Relaxed structures: P42/mnm TaO2(100) on Fm-3m Cu(111)

3 cells of TaO2(100) on 8 of Cu(111), with [010] along [10-1]; the film is strained by +2.1% and +2.0% in the plane and −2.9% along its normal. The learned potential PET-MAD placed the film on the substrate, for up to three pairs of terminations. DFT then relaxed up to 6 Å on each side of the interface, with the rest of the substrate held and the rest of the film rigid, and the same atoms of each slab alone.

The interface (48 Cu, 30 O and 15 Ta atoms), relaxed in r2SCAN+rVV10:
93
Lattice="5.0479 0 0 0 8.7432 0 0 0 38.4" pbc="T T F"
Cu 1.262 0.724 7.506
Cu 3.787 0.724 7.506
Cu 0.001 2.909 7.506
Cu 2.525 2.909 7.506
Cu 1.262 5.095 7.506
Cu 3.787 5.095 7.506
Cu 0.001 7.281 7.506
Cu 2.525 7.281 7.506
Cu 0 1.452 9.534
Cu 2.524 1.452 9.534
Cu 1.262 3.638 9.534
Cu 3.786 3.638 9.534
Cu 0 5.824 9.534
Cu 2.524 5.824 9.534
Cu 1.262 8.009 9.534
Cu 3.786 8.009 9.534
Cu 0.005 0.002 11.566
Cu 2.529 0.002 11.566
Cu 1.267 2.188 11.566
Cu 3.791 2.188 11.566
Cu 0.005 4.374 11.566
Cu 2.529 4.374 11.566
Cu 1.267 6.559 11.566
Cu 3.791 6.559 11.566
Cu 1.276 0.742 13.59
Cu 3.792 0.738 13.597
Cu 2.537 2.945 13.631
Cu 0.012 2.957 13.61
Cu 3.798 5.119 13.643
Cu 0.011 7.291 13.618
Cu 2.549 7.283 13.613
Cu 1.28 5.131 13.655
Cu 0.021 1.498 15.577
Cu 2.524 1.47 15.633
Cu 1.307 7.993 15.605
Cu 1.279 3.692 15.692
Cu 3.797 3.683 15.716
Cu 0.015 5.862 15.742
Cu 3.809 8.034 15.668
Cu 2.555 5.862 15.769
Cu 0.142 0.063 17.537
Cu 3.797 2.159 17.612
Cu 2.521 0.023 17.681
Cu 1.3 2.238 17.699
Cu 0.046 4.408 17.781
Cu 2.516 4.423 17.816
Cu 3.816 6.666 17.785
Cu 1.283 6.602 17.901
O 3.904 1.269 19.631
O 4.203 4.251 19.683
O 4.003 6.882 19.8
Ta 0.13 2.66 19.977
Ta 5.009 8.431 20.044
Ta 0.493 5.588 20.496
O 1.138 1.208 21.081
O 1.334 3.848 21.061
O 1.232 7.351 21.136
O 3.675 8.559 21.738
O 3.693 2.661 21.773
O 4.113 5.588 21.855
Ta 2.583 1.253 22.474
Ta 2.637 4.301 22.522
Ta 2.627 6.908 22.516
O 1.587 2.678 23.586
O 1.597 8.544 23.601
O 1.556 5.606 23.7
O 4.058 1.23 24.008
O 4.05 4.138 24.038
O 4.058 7.073 24.019
Ta 0.086 2.692 24.956
Ta 0.086 5.606 24.956
Ta 0.086 8.52 24.956
O 1.123 1.234 26.036
O 1.123 4.149 26.036
O 1.123 7.063 26.036
O 3.702 2.686 26.364
O 3.702 5.6 26.364
O 3.702 8.515 26.364
Ta 2.588 1.23 27.355
Ta 2.588 4.144 27.355
Ta 2.588 7.059 27.355
O 1.521 2.688 28.46
O 1.521 5.602 28.46
O 1.521 8.517 28.46
O 3.914 1.238 28.914
O 3.914 4.152 28.914
O 3.914 7.066 28.914
Ta 0.073 2.697 29.7
Ta 0.073 5.612 29.7
Ta 0.073 8.526 29.7
O 0.413 1.238 30.936
O 0.413 4.152 30.936
O 0.413 7.067 30.936

The strained slab of P42/mnm TaO2(100) alone (30 O and 15 Ta atoms), relaxed in r2SCAN+rVV10:
45
Lattice="5.0479 0 0 0 8.7432 0 0 0 25.6" pbc="T T F"
O 0.184 4.301 6.665
O 4.64 1.356 7.104
O 4.64 7.248 7.103
Ta 0.266 2.968 8.068
Ta 0.268 5.636 8.066
Ta 0.049 8.674 8.223
O 1.374 1.376 8.911
O 1.564 4.3 8.856
O 1.375 7.229 8.909
O 3.889 2.825 9.372
O 3.892 5.779 9.369
O 3.716 8.674 9.514
Ta 2.713 1.55 10.489
Ta 2.799 4.307 10.458
Ta 2.715 7.054 10.487
O 1.727 8.675 11.386
O 1.626 2.872 11.487
O 1.625 5.734 11.49
O 4.174 1.368 11.825
O 4.238 4.302 11.836
O 4.177 7.238 11.824
Ta 0.186 2.846 12.875
Ta 0.186 5.761 12.875
Ta 0.186 8.675 12.875
O 1.224 1.389 13.955
O 1.224 4.303 13.955
O 1.224 7.218 13.955
O 3.802 2.841 14.283
O 3.802 5.755 14.283
O 3.802 8.669 14.283
Ta 2.688 1.385 15.274
Ta 2.688 4.299 15.274
Ta 2.688 7.213 15.274
O 1.621 2.842 16.378
O 1.621 5.757 16.378
O 1.621 8.671 16.378
O 4.015 1.392 16.833
O 4.015 4.307 16.833
O 4.015 7.221 16.833
Ta 0.174 2.852 17.619
Ta 0.174 5.766 17.619
Ta 0.174 8.681 17.619
O 0.514 1.392 18.855
O 0.514 4.307 18.855
O 0.514 7.221 18.855
